Relaxed structures from a DFT study of these cases:
- tetrakis(dimethylamido)molybdenum adsorbed on a full inhibitor layer of (dimethylamino)trimethylsilane (bound by SiMe3(NMe2) → SiC5H14N* + ½ H2; 2.0 per nm²) on bare W(110)
- the reaction Mo(NMe2)4 → C8H23MoN4* + H* (by C-H scission; Mo(NMe2)4 = tetrakis(dimethylamido)molybdenum) at a full inhibitor layer of (dimethylamino)trimethylsilane (bound by SiMe3(NMe2) → SiC5H14N* + ½ H2; 2.0 per nm²) on bare W(110)
- the reaction Mo(NMe2)4 → Mo(NMe2)3* + NMe2* (Mo(NMe2)4 = tetrakis(dimethylamido)molybdenum) at a full inhibitor layer of (dimethylamino)trimethylsilane (bound by SiMe3(NMe2) → SiC5H14N* + ½ H2; 2.0 per nm²) on bare W(110)
- the reaction [C5H14NSi]* + Mo(NMe2)4 → NMe2* + [C5H14NSi]Mo(NMe2)3* (Mo(NMe2)4 = tetrakis(dimethylamido)molybdenum) at a full inhibitor layer of (dimethylamino)trimethylsilane (bound by SiMe3(NMe2) → SiC5H14N* + ½ H2; 2.0 per nm²) on bare W(110)
- tetrakis(dimethylamido)molybdenum adsorbed on a full inhibitor layer of (dimethylamino)trimethylsilane (bound by SiMe3(NMe2) → SiC5H14N* + ½ H2; 2.0 per nm²), less one molecule per cell, on bare W(110)
- the reaction Mo(NMe2)4 → Mo(NMe2)3* + NMe2* (Mo(NMe2)4 = tetrakis(dimethylamido)molybdenum) at a full inhibitor layer of (dimethylamino)trimethylsilane (bound by SiMe3(NMe2) → SiC5H14N* + ½ H2; 2.0 per nm²), less one molecule per cell, on bare W(110)

They can include metastable forms and reference structures, such as a clean host or a free molecule. Learned potentials proposed many of the starting structures, and made any amorphous part.

A slab (C15H42N3Si3W84), relaxed in r2SCAN+rVV10 with the first 42 atoms held:
147
Lattice="12.9382 0 0 -5.9863 11.47 0 0 0 25" pbc="T T F"
W 3.862 0.273 6
W 11.586 0.819 6
W 6.373 1.365 6
W 1.159 1.912 6
W 8.883 2.458 6
W 3.669 3.004 6
W -1.545 3.55 6
W 6.179 4.096 6
W 0.965 4.643 6
W 8.69 5.189 6
W 3.476 5.735 6
W -1.738 6.281 6
W 5.986 6.827 6
W 0.772 7.374 6
W 8.497 7.92 6
W 3.283 8.466 6
W -1.931 9.012 6
W 5.793 9.558 6
W 0.579 10.104 6
W -4.635 10.651 6
W 3.09 11.197 6
W 0 0 8.235
W 7.724 0.546 8.235
W 2.51 1.092 8.235
W 10.235 1.639 8.235
W 5.021 2.185 8.235
W -0.193 2.731 8.235
W 7.531 3.277 8.235
W 2.317 3.823 8.235
W 10.042 4.37 8.235
W 4.828 4.916 8.235
W -0.386 5.462 8.235
W 7.338 6.008 8.235
W 2.124 6.554 8.235
W -3.09 7.101 8.235
W 4.635 7.647 8.235
W -0.579 8.193 8.235
W 7.145 8.739 8.235
W 1.931 9.285 8.235
W -3.283 9.832 8.235
W 4.441 10.378 8.235
W -0.772 10.924 8.235
W 3.868 0.27 10.472
W 11.589 0.82 10.48
W 6.367 1.374 10.458
W 1.159 1.898 10.49
W 8.882 2.464 10.481
W 3.662 2.989 10.466
W -1.538 3.559 10.46
W 6.185 4.115 10.47
W 0.956 4.632 10.475
W 8.684 5.188 10.488
W 3.475 5.731 10.462
W -1.746 6.268 10.472
W 5.981 6.833 10.473
W 0.777 7.38 10.485
W 8.486 7.907 10.474
W 3.28 8.468 10.482
W -1.932 9.011 10.459
W 5.814 9.561 10.457
W 0.582 10.104 10.487
W -4.621 10.662 10.475
W 3.072 11.181 10.463
W 10.217 1.653 12.56
W 5.076 2.174 12.594
W 2.309 3.815 12.613
W 4.799 4.911 12.6
W -0.405 5.43 12.637
W 2.116 6.536 12.624
W -3.104 7.087 12.616
W 4.601 7.667 12.606
W -0.594 8.176 12.616
W 7.127 8.778 12.613
W -3.29 9.82 12.595
W 4.425 10.355 12.617
W -0.742 10.907 12.612
W 0.007 0.038 12.721
W 7.751 0.497 12.665
W -0.184 2.736 12.683
W 7.556 3.266 12.66
W 9.996 4.381 12.731
W 7.306 6.053 12.747
W 2.568 1.093 12.758
W 1.88 9.216 12.813
C 9.404 0.266 14.295
H 4.286 10.948 14.474
C -0.223 1.303 14.615
H -0.349 2.438 14.69
H 7.93 3.257 14.715
C 8.955 3.762 14.652
H 9.898 1.158 14.753
H 11.783 0.954 15.08
H 5.093 5.765 15.144
N 7.189 6.048 15.145
N 2.75 1.033 15.177
H 4.52 2.194 15.161
H 9.568 3.023 15.185
H -2.754 7.23 15.216
N 1.926 9.314 15.217
H -1.515 11.298 15.155
H 6.193 7.903 15.343
H 7.959 8.009 15.323
H -3.025 10.386 15.309
H 3.046 3.13 15.413
H 6.03 4.277 15.379
H 2.573 7.314 15.41
H 3.88 8.503 15.417
H -0.16 9.662 15.424
H 6.275 0.863 15.548
H 0.327 7.964 15.494
C 5.983 5.337 15.632
C -2.505 11.295 15.62
C 3.541 2.19 15.66
C 7.116 7.423 15.688
Si 2.402 11.01 15.691
Si 8.693 5.229 15.755
C 2.868 8.305 15.771
C 0.6 8.98 15.799
Si 1.074 1.02 15.893
H -1.916 5.935 16.041
C -2.869 6.471 16
H -5.244 10.046 15.984
C 6.989 0.593 16.321
H 7.447 1.52 16.683
H 3.71 2.125 16.744
H 5.87 5.453 16.718
C -5.242 10.851 16.72
H -2.38 11.286 16.713
H 1.063 3.363 16.755
H 7.121 7.417 16.789
H 2.846 8.309 16.867
H 0.633 9.023 16.898
H 4.483 10.319 16.925
H -3.016 6.993 16.953
H 6.473 0.125 17.164
C 0.963 2.367 17.194
C 3.573 10.875 17.159
H 6.698 10.9 17.166
H 9.853 0.419 17.451
H 7.596 3.81 17.53
C 8.341 4.607 17.501
H -4.537 10.608 17.517
H -0.033 2.308 17.643
H 9.272 4.204 17.913
H 1.693 2.271 18.001
H 3.106 10.41 18.03
H 8.013 5.402 18.176

A slab (C23H66MoN7Si3W84, net moment 1 μB), relaxed in r2SCAN+rVV10 with the first 42 atoms held:
184
Lattice="12.9382 0 0 -5.9863 11.47 0 0 0 30" pbc="T T F"
W 3.862 0.273 6
W 11.586 0.819 6
W 6.373 1.365 6
W 1.159 1.912 6
W 8.883 2.458 6
W 3.669 3.004 6
W -1.545 3.55 6
W 6.179 4.096 6
W 0.965 4.643 6
W 8.69 5.189 6
W 3.476 5.735 6
W -1.738 6.281 6
W 5.986 6.827 6
W 0.772 7.374 6
W 8.497 7.92 6
W 3.283 8.466 6
W -1.931 9.012 6
W 5.793 9.558 6
W 0.579 10.104 6
W -4.635 10.651 6
W 3.09 11.197 6
W 0 0 8.235
W 7.724 0.546 8.235
W 2.51 1.092 8.235
W 10.235 1.639 8.235
W 5.021 2.185 8.235
W -0.193 2.731 8.235
W 7.531 3.277 8.235
W 2.317 3.823 8.235
W 10.042 4.37 8.235
W 4.828 4.916 8.235
W -0.386 5.462 8.235
W 7.338 6.008 8.235
W 2.124 6.554 8.235
W -3.09 7.101 8.235
W 4.635 7.647 8.235
W -0.579 8.193 8.235
W 7.145 8.739 8.235
W 1.931 9.285 8.235
W -3.283 9.832 8.235
W 4.441 10.378 8.235
W -0.772 10.924 8.235
W -1.538 3.556 10.441
W 3.864 0.275 10.474
W 11.588 0.814 10.475
W 6.367 1.375 10.459
W 1.166 1.904 10.497
W 8.877 2.465 10.475
W 3.66 2.984 10.472
W 6.185 4.116 10.48
W 0.965 4.635 10.488
W 8.681 5.188 10.485
W 3.468 5.723 10.482
W -1.747 6.268 10.462
W 5.98 6.832 10.466
W 0.783 7.385 10.488
W 8.49 7.91 10.472
W 3.272 8.46 10.49
W -1.93 9.015 10.457
W 5.813 9.561 10.46
W 0.585 10.104 10.483
W -4.62 10.662 10.474
W 3.075 11.18 10.461
W 10.217 1.658 12.547
W 5.062 2.177 12.605
W 4.845 4.907 12.586
W -0.448 5.422 12.589
W -3.097 7.098 12.601
W 4.618 7.649 12.609
W -0.587 8.188 12.6
W 7.127 8.777 12.607
W -3.29 9.81 12.594
W 4.415 10.357 12.621
W -0.732 10.913 12.597
W -0.014 0.036 12.718
W 7.747 0.514 12.655
W -0.205 2.709 12.662
W 7.559 3.268 12.676
W 2.252 3.816 12.712
W 9.992 4.376 12.715
W 2.175 6.525 12.729
W 2.557 1.108 12.754
W 7.34 6.057 12.752
W 1.877 9.203 12.812
C 9.392 0.316 14.278
N 2.019 5.172 14.482
H 4.243 10.971 14.481
C -0.246 1.308 14.632
H 9.915 1.202 14.713
H -0.188 2.445 14.697
H 7.951 3.357 14.743
C 9.016 3.766 14.659
H -0.08 5.68 14.688
H 3.959 4.561 15.022
H 11.723 1.087 15.099
H -3.339 10.033 15.073
H -1.737 10.809 15.051
N 2.649 0.69 15.192
H 4.485 1.725 15.209
H 9.588 2.992 15.186
N 7.419 6.146 15.176
H -2.436 7.137 15.179
N 1.938 9.446 15.226
C 0.775 5.256 15.256
H 5.35 6.077 15.325
H 6.502 8.025 15.329
H 8.272 8.083 15.29
H 6.119 4.485 15.428
H 2.725 7.526 15.365
H 6.049 0.611 15.513
C 3.084 5.028 15.479
H 0.407 8.025 15.522
H 3.947 8.788 15.462
H -0.151 9.695 15.463
C -2.735 10.853 15.493
H 3.091 2.684 15.669
H 0.464 4.286 15.66
C 6.201 5.531 15.731
C 7.418 7.531 15.679
Si 2.351 11.149 15.683
C 3.544 1.71 15.768
Si 8.877 5.251 15.755
C 2.94 8.509 15.777
C 0.642 9.048 15.825
Si 0.982 0.796 15.902
H 3.37 5.974 15.948
H 6.921 10.02 15.857
C -2.642 6.443 16.003
H 0.904 5.957 16.097
C 6.855 0.648 16.239
H -1.727 5.863 16.152
H 7.145 1.698 16.342
H 2.747 4.389 16.305
C 7.365 10.642 16.634
H -2.644 10.686 16.579
H 3.766 1.502 16.825
H 6.188 5.601 16.828
H 7.426 7.557 16.78
H -2.824 7.026 16.914
H 2.879 8.469 16.874
H 0.691 9.088 16.924
H 4.433 10.646 16.995
H -4.798 10.073 17.149
H 6.504 0.291 17.214
H 1.401 2.969 17.172
C 3.462 11.099 17.202
C 1.037 1.963 17.382
H 6.59 10.876 17.371
H 9.623 0.658 17.534
C 8.544 4.644 17.516
H 7.772 3.873 17.565
H 0.014 2.056 17.763
H 9.469 4.204 17.904
H 4.575 6.881 17.91
H 5.117 8.546 17.98
H 3.006 10.556 18.037
H 4.546 4.485 18.12
H 1.647 1.551 18.192
H 8.263 5.45 18.201
H -0.891 5.587 18.226
C 4.88 7.685 18.618
H -0.876 8.029 18.734
H 3.887 2.996 18.8
H 0.464 4.598 18.8
C -0.163 5.459 19.037
C 4.233 4.008 19.051
Mo 2.571 6.523 19.116
H 5.793 7.351 19.13
N 0.648 6.655 19.197
C -0.143 7.819 19.527
N 3.789 7.944 19.543
H 0.501 8.692 19.645
H 5.11 3.905 19.707
N 3.174 4.768 19.685
H -0.721 5.242 19.96
H 4.39 9.816 20.282
H -0.696 7.668 20.464
C 4.123 8.813 20.642
H 2.332 3.157 20.747
C 2.74 4.162 20.93
H 4.978 8.425 21.213
H 3.265 8.896 21.309
H 1.963 4.771 21.394
H 3.569 4.06 21.643

A slab (C15H42N3Si3W84), relaxed in r2SCAN+rVV10 with the first 42 atoms held:
147
Lattice="12.9382 0 0 -5.9863 11.47 0 0 0 25" pbc="T T F"
W 3.862 0.273 6
W 11.586 0.819 6
W 6.373 1.365 6
W 1.159 1.912 6
W 8.883 2.458 6
W 3.669 3.004 6
W -1.545 3.55 6
W 6.179 4.096 6
W 0.965 4.643 6
W 8.69 5.189 6
W 3.476 5.735 6
W -1.738 6.281 6
W 5.986 6.827 6
W 0.772 7.374 6
W 8.497 7.92 6
W 3.283 8.466 6
W -1.931 9.012 6
W 5.793 9.558 6
W 0.579 10.104 6
W -4.635 10.651 6
W 3.09 11.197 6
W 0 0 8.235
W 7.724 0.546 8.235
W 2.51 1.092 8.235
W 10.235 1.639 8.235
W 5.021 2.185 8.235
W -0.193 2.731 8.235
W 7.531 3.277 8.235
W 2.317 3.823 8.235
W 10.042 4.37 8.235
W 4.828 4.916 8.235
W -0.386 5.462 8.235
W 7.338 6.008 8.235
W 2.124 6.554 8.235
W -3.09 7.101 8.235
W 4.635 7.647 8.235
W -0.579 8.193 8.235
W 7.145 8.739 8.235
W 1.931 9.285 8.235
W -3.283 9.832 8.235
W 4.441 10.378 8.235
W -0.772 10.924 8.235
W 5.804 9.544 10.441
W 3.868 0.273 10.475
W 11.59 0.823 10.471
W 6.371 1.378 10.465
W 1.169 1.924 10.484
W 8.884 2.46 10.487
W 3.666 2.989 10.481
W -1.545 3.548 10.46
W 6.181 4.11 10.477
W 0.962 4.639 10.474
W 8.682 5.181 10.489
W 3.469 5.717 10.47
W -1.747 6.265 10.474
W 5.978 6.824 10.471
W 0.778 7.389 10.472
W 8.486 7.904 10.472
W 3.282 8.469 10.478
W -1.933 9.018 10.461
W 0.587 10.112 10.487
W -4.626 10.669 10.47
W 3.077 11.186 10.474
W 0.023 0.02 12.604
W 10.282 1.647 12.615
W 5.065 2.177 12.611
W 4.782 4.904 12.614
W -0.433 5.5 12.593
W 2.104 6.559 12.611
W -3.118 7.087 12.62
W 4.588 7.657 12.604
W -0.597 8.197 12.615
W 7.128 8.767 12.597
W -3.273 9.81 12.605
W 4.439 10.343 12.616
W -0.732 10.916 12.605
W 7.777 0.509 12.677
W -0.208 2.721 12.67
W 7.557 3.259 12.668
W 2.276 3.824 12.705
W 9.987 4.385 12.729
W 7.304 6.059 12.742
W 2.527 1.05 12.76
W 1.88 9.24 12.812
C 9.475 0.252 14.302
H 4.341 10.909 14.466
C 1.016 3.415 14.602
H -0.123 3.517 14.612
H 10.039 1.122 14.747
H 7.891 3.305 14.717
C 8.928 3.789 14.653
H 1.26 4.41 15.007
H 4.727 0.736 15.136
H 5.089 5.849 15.149
N 7.188 6.105 15.143
N 2.642 0.948 15.159
H 9.524 3.037 15.186
H -2.722 7.227 15.208
N 1.841 9.377 15.218
H 4.177 2.412 15.296
H 6.205 7.967 15.305
H 7.974 8.07 15.301
H -2.747 10.395 15.255
H 6.006 4.352 15.395
H 2.205 7.31 15.425
H 0.053 8.262 15.408
H -0.181 10.017 15.385
H -4.496 10.648 15.394
H 12.441 0.416 15.48
H 3.661 8.311 15.472
C 3.982 1.381 15.609
C 5.973 5.415 15.64
H 6.637 1.199 15.655
C 7.124 7.49 15.665
C -3.525 11.044 15.683
Si 2.503 11.009 15.719
Si 1.374 2.071 15.812
Si 8.679 5.263 15.753
C 2.623 8.252 15.797
C 0.464 9.219 15.752
C -2.875 6.492 16.008
H -1.93 5.947 16.098
C -0.14 1.075 16.278
C 7.237 0.723 16.428
H 11.989 1.781 16.494
H 4.086 1.305 16.699
H 5.867 5.541 16.725
H 7.116 7.496 16.765
H 4.562 10.077 16.835
H -3.422 11.025 16.779
H 7.819 1.506 16.927
H -3.046 7.04 16.942
H 2.571 8.258 16.893
H 0.47 9.223 16.852
C 3.714 10.701 17.124
H 6.585 0.268 17.176
H 0.031 0.475 17.177
H 2.849 3.512 17.241
H 10.101 0.198 17.442
C 2.013 2.829 17.409
H 7.546 3.863 17.518
C 8.312 4.64 17.496
H 1.2 3.41 17.855
H 9.231 4.207 17.906
H 3.235 10.245 17.994
H 2.323 2.084 18.146
H 8.006 5.439 18.177

A slab (C23H66MoN7Si3W84), relaxed in r2SCAN+rVV10 with the first 42 atoms held:
184
Lattice="12.9382 0 0 -5.9863 11.47 0 0 0 30" pbc="T T F"
W 3.862 0.273 6
W 11.586 0.819 6
W 6.373 1.365 6
W 1.159 1.912 6
W 8.883 2.458 6
W 3.669 3.004 6
W -1.545 3.55 6
W 6.179 4.096 6
W 0.965 4.643 6
W 8.69 5.189 6
W 3.476 5.735 6
W -1.738 6.281 6
W 5.986 6.827 6
W 0.772 7.374 6
W 8.497 7.92 6
W 3.283 8.466 6
W -1.931 9.012 6
W 5.793 9.558 6
W 0.579 10.104 6
W -4.635 10.651 6
W 3.09 11.197 6
W 0 0 8.235
W 7.724 0.546 8.235
W 2.51 1.092 8.235
W 10.235 1.639 8.235
W 5.021 2.185 8.235
W -0.193 2.731 8.235
W 7.531 3.277 8.235
W 2.317 3.823 8.235
W 10.042 4.37 8.235
W 4.828 4.916 8.235
W -0.386 5.462 8.235
W 7.338 6.008 8.235
W 2.124 6.554 8.235
W -3.09 7.101 8.235
W 4.635 7.647 8.235
W -0.579 8.193 8.235
W 7.145 8.739 8.235
W 1.931 9.285 8.235
W -3.283 9.832 8.235
W 4.441 10.378 8.235
W -0.772 10.924 8.235
W 5.802 9.545 10.433
W 3.862 0.273 10.487
W 11.588 0.82 10.472
W 6.367 1.381 10.462
W 1.169 1.916 10.485
W 8.885 2.46 10.488
W 3.654 2.984 10.494
W -1.548 3.553 10.46
W 6.183 4.11 10.478
W 0.961 4.635 10.476
W 8.685 5.179 10.488
W 3.473 5.729 10.462
W -1.748 6.263 10.472
W 5.982 6.824 10.464
W 0.776 7.388 10.482
W 8.491 7.901 10.47
W 3.279 8.472 10.476
W -1.935 9.014 10.464
W 0.584 10.113 10.49
W -4.623 10.67 10.481
W 3.073 11.19 10.469
W 10.288 1.641 12.615
W 5.075 2.18 12.613
W 4.807 4.912 12.615
W -0.438 5.459 12.625
W 2.112 6.557 12.624
W -3.104 7.064 12.616
W 4.588 7.66 12.592
W -0.594 8.209 12.616
W 7.12 8.756 12.588
W -3.283 9.793 12.606
W 4.434 10.337 12.612
W -0.746 10.933 12.602
W 6.951 11.443 12.605
W 7.779 0.511 12.676
W -0.204 2.687 12.668
W 7.567 3.25 12.668
W 2.35 3.817 12.674
W 9.999 4.377 12.747
W 7.305 6.058 12.733
W 1.878 9.238 12.815
W 2.509 1.071 12.858
H 1.234 5.31 13.714
C 9.481 0.259 14.296
C 1.384 2.728 14.442
H 4.337 10.9 14.46
H 0.276 3.038 14.597
H 10.064 1.129 14.726
H 7.901 3.258 14.719
C 8.911 3.799 14.68
H 1.905 3.659 14.815
H 4.988 5.753 15.006
H -2.72 9.767 14.996
H 4.859 0.092 15.135
N 7.08 6.066 15.115
N 2.78 0.34 15.221
H 9.529 3.067 15.219
H -2.985 7.293 15.225
N 1.934 9.372 15.231
H 5.937 4.278 15.315
H 6.035 7.891 15.275
H 7.794 8.047 15.311
H -4.451 10.108 15.291
H 2.517 7.35 15.356
H -0.125 9.836 15.449
H 6.589 11.367 15.393
H 4.35 1.739 15.481
C 5.863 5.342 15.544
H 0.255 8.112 15.482
H 3.851 8.49 15.464
H 6.602 1.184 15.638
C -3.438 10.401 15.555
C 4.125 0.689 15.686
H -0.1 5.107 15.689
C 6.957 7.438 15.652
Si 2.512 11.037 15.717
Si 1.548 1.482 15.8
Si 8.564 5.256 15.769
C 2.822 8.314 15.775
C 0.594 9.103 15.806
C -3.076 6.57 16.047
C -0.044 0.592 16.179
H -2.087 6.123 16.159
H 12.091 1.326 16.29
C 7.218 0.729 16.41
H 1.252 6.088 16.533
C 0.434 5.384 16.596
H 5.686 5.479 16.617
H -3.259 10.207 16.624
H -1.466 3.88 16.732
H 4.236 0.489 16.761
H 6.926 7.433 16.754
H 7.791 1.528 16.894
H 2.76 8.275 16.871
H 0.634 9.119 16.905
H 4.577 10.201 16.918
H -3.309 7.128 16.961
H 0.039 0.034 17.118
H 6.59 0.265 17.175
H 3.094 2.814 17.243
C 3.693 10.792 17.167
C 2.181 2.235 17.395
H 2.979 5.27 17.397
H 10.025 0.308 17.493
H 7.311 3.882 17.463
C 8.107 4.629 17.496
H 1.448 2.911 17.841
C -1.087 4.01 17.751
N 0.065 4.927 17.772
H 8.975 4.149 17.956
H -1.003 7.314 17.968
H 3.198 10.323 18.022
H 2.399 1.452 18.129
H -0.801 3.036 18.154
H 7.79 5.433 18.168
H 3.926 6.554 18.182
C 3.52 5.538 18.305
H -1.881 4.422 18.379
H 4.379 4.856 18.398
H -0.59 8.767 18.901
C -1.019 7.754 18.964
H -2.069 7.872 19.272
N 2.669 5.426 19.471
Mo 0.733 5.286 19.622
N -0.295 6.925 19.905
H 0.521 1.806 20.496
H 2.003 2.771 20.639
C 3.412 5.691 20.693
H 3.851 6.699 20.7
H 4.232 4.969 20.817
H 11.254 2.972 20.888
N 0.237 3.872 20.886
C 0.994 2.644 21.034
C -0.188 7.556 21.207
H 0.311 8.535 21.153
H -1.644 4.702 21.287
C -1.111 3.757 21.405
H 2.757 5.597 21.565
H -1.181 7.715 21.654
H 0.381 6.919 21.891
H 1.067 2.357 22.092
H -1.097 3.503 22.474

A slab (C23H66MoN7Si3W84), relaxed in r2SCAN+rVV10 with the first 42 atoms held:
184
Lattice="12.9382 0 0 -5.9863 11.47 0 0 0 30" pbc="T T F"
W 3.862 0.273 6
W 11.586 0.819 6
W 6.373 1.365 6
W 1.159 1.912 6
W 8.883 2.458 6
W 3.669 3.004 6
W -1.545 3.55 6
W 6.179 4.096 6
W 0.965 4.643 6
W 8.69 5.189 6
W 3.476 5.735 6
W -1.738 6.281 6
W 5.986 6.827 6
W 0.772 7.374 6
W 8.497 7.92 6
W 3.283 8.466 6
W -1.931 9.012 6
W 5.793 9.558 6
W 0.579 10.104 6
W -4.635 10.651 6
W 3.09 11.197 6
W 0 0 8.235
W 7.724 0.546 8.235
W 2.51 1.092 8.235
W 10.235 1.639 8.235
W 5.021 2.185 8.235
W -0.193 2.731 8.235
W 7.531 3.277 8.235
W 2.317 3.823 8.235
W 10.042 4.37 8.235
W 4.828 4.916 8.235
W -0.386 5.462 8.235
W 7.338 6.008 8.235
W 2.124 6.554 8.235
W -3.09 7.101 8.235
W 4.635 7.647 8.235
W -0.579 8.193 8.235
W 7.145 8.739 8.235
W 1.931 9.285 8.235
W -3.283 9.832 8.235
W 4.441 10.378 8.235
W -0.772 10.924 8.235
W 5.807 9.548 10.446
W 3.869 0.269 10.475
W 11.587 0.824 10.468
W 6.37 1.379 10.467
W 1.169 1.916 10.475
W 8.882 2.459 10.486
W 3.669 2.986 10.469
W -1.542 3.551 10.462
W 6.181 4.115 10.473
W 0.955 4.638 10.475
W 8.681 5.184 10.485
W 3.471 5.726 10.463
W -1.746 6.263 10.482
W 5.981 6.831 10.47
W 0.776 7.386 10.482
W 8.49 7.905 10.478
W 3.282 8.472 10.476
W -1.93 9.014 10.469
W 0.585 10.111 10.486
W -4.62 10.668 10.477
W 3.074 11.188 10.474
W 0.034 0.029 12.608
W 10.278 1.656 12.613
W 5.064 2.179 12.604
W 2.293 3.855 12.629
W 4.779 4.927 12.604
W -0.424 5.451 12.648
W 2.132 6.588 12.631
W -3.121 7.078 12.625
W 4.597 7.677 12.604
W -0.585 8.203 12.634
W 7.133 8.772 12.606
W -3.267 9.816 12.615
W 4.444 10.363 12.616
W -0.733 10.913 12.62
W 7.771 0.515 12.675
W -0.18 2.712 12.681
W 7.551 3.263 12.659
W 9.992 4.381 12.723
W 7.291 6.057 12.741
W 2.522 1.078 12.761
W 1.907 9.261 12.809
H 0.43 6.735 13.743
C 9.432 0.289 14.31
C 0.775 3.568 14.528
H 4.248 10.92 14.502
C 8.937 3.783 14.641
H 1.819 4.054 14.605
H 7.896 3.309 14.703
H 9.993 1.143 14.774
H 0.197 4.368 15.03
N 2.555 1.277 15.145
H 4.63 1.676 15.064
N 7.167 6.068 15.138
H -2.825 7.321 15.115
H 9.524 3.033 15.188
H 5.076 5.758 15.185
N 1.971 9.339 15.183
H 12.432 0.165 15.285
H 6.117 7.886 15.349
H 7.878 8.064 15.304
H 3.634 3.103 15.365
H 6.037 4.277 15.355
H 2.759 7.391 15.4
H 3.976 8.672 15.415
H -0.14 9.54 15.411
H -4.161 10.776 15.442
H -2.402 10.931 15.468
H 5.933 0.272 15.612
C 3.741 2.044 15.596
C 5.984 5.329 15.639
H 0.479 7.891 15.565
Si 1.046 2.138 15.707
Si 8.691 5.273 15.718
C 7.062 7.442 15.68
Si 2.345 11.058 15.66
C 2.975 8.404 15.758
C 0.679 8.938 15.804
C -3.337 11.407 15.777
H -1.934 6.056 15.937
C -2.904 6.557 15.903
C -0.307 0.903 16.069
H 6.984 1.588 16.094
C 6.81 0.514 16.205
H 11.704 1.461 16.231
H 3.91 1.911 16.673
H 5.902 5.414 16.73
H 7.082 7.436 16.78
H 2.637 0.02 16.874
H -3.052 7.09 16.85
H 2.923 8.414 16.851
H 0.739 9.025 16.896
H -0.076 0.371 16.999
H 4.38 10.565 17.078
C 3.391 11.002 17.224
H 6.609 0.301 17.261
H 0.98 5.921 17.258
C 1.43 2.864 17.401
H 2.184 3.653 17.374
H 7.698 3.838 17.54
C 8.407 4.668 17.483
H 9.516 0.558 17.582
H -0.649 6.643 17.62
H 0.52 3.319 17.802
H 4.412 6.954 17.777
H 9.364 4.308 17.875
H 3.038 5.84 17.906
C 0.323 6.344 18.025
H 2.879 10.446 18.016
H 1.757 2.106 18.12
H -1.287 8.558 18.093
H 8.064 5.457 18.159
H -0.896 10.283 18.179
C 3.718 6.469 18.479
C -1.069 9.376 18.778
H 4.32 5.823 19.137
N 2.984 7.456 19.237
H 4.521 8.9 19.228
H -1.062 4.099 19.28
N 0.301 5.687 19.274
H -1.96 9.563 19.396
H -1.794 5.681 19.589
N 0.072 9.059 19.612
Mo 1.096 7.386 19.739
C -0.902 5.064 19.777
C 3.865 8.373 19.935
H 0.729 11.048 19.927
H 3.292 9.126 20.481
C 0.401 10.165 20.495
H 4.503 7.846 20.66
H -0.819 4.884 20.85
H -0.468 10.466 21.097
H 1.198 9.882 21.186
H 2.589 5.711 21.671
N 0.968 7.044 21.703
H -0.782 8.147 22.059
H 1.098 5.017 22.337
C 1.707 5.934 22.274
C -0.206 7.335 22.503
H -0.869 6.461 22.608
H 2.04 6.174 23.293
H 0.086 7.635 23.52
